Relaxed crystal structures

Co3CuN (Pm-3m), relaxed in OFR2:
{"group": "Pm-3m", "cell": {"a": 3.703}, "sites": [["Co", "3c", 0, 0.5, 0.5], ["Cu", "1a", 0, 0, 0], ["N", "1b", 0.5, 0.5, 0.5]]}
